Relaxed surfaces of Ac4GaN5 (Cmc21)

Miller indices refer to the conventional cell with roughly a = 23.1 Å, b = 5.7 Å, c = 5.8 Å. A slab's termination, or an adsorbate's site, needn't be the most stable one. Unless it was free, the lattice is the bulk crystal's, which may come from another functional.

A (100) slab (8 Ac, 2 Ga and 10 N atoms), relaxed in r2SCAN+rVV10:
20
Lattice="5.7177 0 0 0 5.811 0 0 0 24.6894" pbc="T T F"
Ac 1.373 0.047 7.967
Ac 4.345 2.953 7.967
N 1.073 2.488 8.117
N 4.645 5.393 8.117
N 3.955 2.787 10.399
N 1.763 5.692 10.399
Ac 4.326 0.019 10.524
Ac 1.392 2.925 10.524
N 0.155 1.531 12.345
Ga 4.517 2.877 12.345
N 5.563 4.437 12.345
Ga 1.201 5.782 12.345
Ac 4.326 0.019 14.165
Ac 1.392 2.925 14.165
N 3.955 2.787 14.291
N 1.763 5.692 14.291
N 1.073 2.488 16.572
N 4.645 5.393 16.572
Ac 1.373 0.047 16.723
Ac 4.345 2.953 16.723

A (010) slab (32 Ac, 8 Ga and 40 N atoms), relaxed in r2SCAN+rVV10 with the first 38 atoms held:
80
Lattice="5.811 0 0 0 22.9888 0 0 0 26.7858" pbc="T T F"
N 2.692 1.905 11.586
N 2.692 21.084 11.586
N 2.596 7.05 11.694
N 2.596 15.939 11.694
Ga 5.743 11.494 11.754
Ac 0.044 7.059 11.947
Ac 2.925 9.637 11.919
Ac 2.925 13.352 11.919
Ac 0.044 15.929 11.947
Ac 0.02 1.857 12.008
Ac 2.949 4.435 11.98
Ac 2.949 18.554 11.98
Ac 0.02 21.132 12.008
Ga 2.837 0 12.173
N 5.501 4.445 12.233
N 5.501 18.544 12.233
N 5.598 9.589 12.341
N 5.598 13.399 12.341
N 4.449 0 13.168
N 1.544 0 13.618
N 2.692 9.589 14.445
N 2.692 13.399 14.445
Ga 5.743 0 14.612
N 2.596 4.445 14.553
N 2.596 18.544 14.553
Ac 2.925 1.857 14.778
Ac 0.044 4.435 14.806
Ac 2.949 7.059 14.839
Ac 2.949 15.929 14.839
Ac 0.044 18.554 14.806
Ac 2.925 21.132 14.778
Ac 0.02 9.637 14.866
Ac 0.02 13.352 14.866
Ga 2.837 11.494 15.032
N 5.501 7.05 15.092
N 5.501 15.939 15.092
N 5.598 1.905 15.2
N 5.598 21.084 15.2
N 1.997 0 8.264
N 2.59 9.539 8.873
N 2.59 13.45 8.873
Ga 0.288 0 8.96
Ac 2.946 2.002 9.095
Ac 2.946 20.987 9.095
Ac 0.016 4.455 9.223
Ac 2.899 7.055 9.166
Ac 0.035 9.597 9.217
Ac 0.035 13.391 9.217
Ac 2.899 15.934 9.166
Ac 0.016 18.534 9.223
Ga 2.805 11.494 9.282
N 2.342 4.545 9.368
N 2.342 18.444 9.368
N 5.527 1.789 9.458
N 5.489 7.044 9.505
N 5.489 15.945 9.505
N 5.527 21.2 9.458
N 4.499 11.494 10.222
N 1.539 11.494 10.788
N 4.444 11.494 15.998
N 1.593 11.494 16.564
N 2.622 1.789 17.328
N 2.583 7.044 17.281
N 2.583 15.945 17.281
N 2.622 21.2 17.328
N 5.247 4.545 17.417
N 5.247 18.444 17.417
Ga 5.711 11.494 17.503
Ac 2.922 4.455 17.562
Ac 5.804 7.055 17.62
Ac 2.94 9.597 17.569
Ac 2.94 13.391 17.569
Ac 5.804 15.934 17.62
Ac 2.922 18.534 17.562
Ac 0.041 2.002 17.691
Ac 0.041 20.987 17.691
Ga 3.193 0 17.826
N 5.495 9.539 17.913
N 5.495 13.45 17.913
N 4.903 0 18.522

A (110) slab (16 Ac, 4 Ga and 20 N atoms), relaxed in r2SCAN+rVV10 with the first 16 atoms held:
40
Lattice="5.811 0 0 0 11.8446 0 0 0 26.3984" pbc="T T F"
N 5.598 0.032 11.407
N 2.596 2.653 11.392
Ac 0.044 2.583 11.636
Ac 2.949 5.122 12.3
N 5.501 5.051 12.544
N 2.692 7.672 12.529
Ac 0.02 7.616 12.95
N 2.692 11.369 13.449
Ga 2.837 9.379 13.559
Ac 0.02 11.221 13.846
Ac 2.949 1.885 14.441
N 4.449 9.139 14.524
N 5.501 1.833 14.689
N 2.596 4.491 14.795
Ac 0.044 4.439 15.043
N 1.544 9.03 14.961
N 2.533 1.124 7.951
Ga 2.787 11.135 8.173
Ac 5.786 0.744 8.334
Ac 2.905 3.339 8.95
N 4.364 10.616 8.934
N 5.455 3.189 9.276
N 1.532 10.472 9.39
Ac 0.017 5.792 9.623
N 2.418 5.786 9.734
Ac 2.874 8.278 10.078
Ga 5.691 10.065 10.196
N 5.524 8.151 10.527
Ac 2.923 0.111 11.078
Ac 2.895 6.927 15.677
Ga 5.729 8.864 15.96
N 5.562 6.877 16.121
Ac 2.909 10.56 16.494
N 2.529 1.195 16.771
N 5.545 10.605 16.878
Ac 0.015 1.223 17.144
N 5.462 3.884 17.595
Ac 2.945 3.721 17.731
N 2.438 6.011 17.951
Ac 0.049 6.194 18.367

A (110) slab (16 Ac, 4 Ga and 20 N atoms), relaxed in r2SCAN+rVV10:
40
Lattice="5.811 0 0 0 11.8446 0 0 0 26.2325" pbc="T T F"
Ac 2.981 5.325 7.854
N 2.719 7.62 8.264
N 5.342 5.441 8.359
Ac 0.009 7.736 8.572
N 2.67 11.395 9.146
Ga 2.848 9.432 9.153
Ac 0.048 11.234 9.595
Ac 2.956 1.822 10.044
N 2.6 4.54 10.19
N 4.454 9.182 10.175
N 5.453 1.699 10.48
Ac 0.027 4.412 10.485
N 1.535 9.074 10.562
Ac 2.929 6.958 11.168
N 5.663 6.787 11.558
Ga 5.767 8.778 11.562
Ac 2.933 10.56 12.181
N 2.579 1.252 12.466
N 5.665 10.519 12.552
Ac 0.056 1.215 12.866
Ac 2.962 3.729 13.367
N 2.759 6.27 13.681
N 5.485 3.692 13.767
Ac 0.028 6.229 14.051
Ga 2.861 8.011 14.671
N 2.757 10.002 14.675
Ac 0.024 9.83 15.065
Ac 2.933 0.533 15.748
N 4.44 7.715 15.671
N 2.547 3.245 15.752
N 5.505 0.404 16.043
N 1.549 7.607 16.057
Ac 0.051 3.122 16.189
Ac 2.953 5.555 16.637
N 5.576 5.394 17.087
Ga 5.753 7.356 17.079
Ac 2.915 9.053 17.661
N 2.437 11.348 17.873
N 5.624 9.169 17.968
Ac 0.075 11.464 18.378

A (100) slab (16 Ac, 4 Ga and 20 N atoms), relaxed in r2SCAN+rVV10 with the first 24 atoms held:
40
Lattice="5.7177 0 0 0 5.811 0 0 0 36.1838" pbc="T T F"
N 0.225 1.544 12.345
Ga 4.498 2.837 12.345
N 5.493 4.449 12.345
Ga 1.219 5.743 12.345
Ac 4.332 0.02 14.202
N 3.911 2.692 14.25
Ac 1.385 2.925 14.202
N 1.807 5.598 14.25
Ac 1.413 0.044 16.78
N 1.16 2.596 16.789
Ac 4.304 2.949 16.78
N 4.557 5.501 16.789
Ac 4.272 0.044 19.404
N 4.019 2.596 19.394
Ac 1.446 2.949 19.404
N 1.699 5.501 19.394
N 1.052 2.692 21.934
N 4.666 5.598 21.934
Ac 1.474 0.02 21.982
Ac 4.244 2.925 21.982
N 3.084 1.544 23.839
Ga 1.639 2.837 23.839
N 2.634 4.449 23.839
Ga 4.078 5.743 23.839
Ac 1.37 0.018 7.96
Ac 4.347 2.923 7.96
N 1.076 2.458 8.108
N 4.641 5.364 8.108
N 3.965 2.733 10.39
N 1.753 5.639 10.39
Ac 4.32 0.005 10.512
Ac 1.397 2.911 10.512
Ac 1.461 0.005 25.671
Ac 4.256 2.911 25.671
N 1.106 2.733 25.793
N 4.612 5.639 25.793
N 3.935 2.458 28.075
N 1.782 5.364 28.075
Ac 4.229 0.018 28.224
Ac 1.488 2.923 28.224
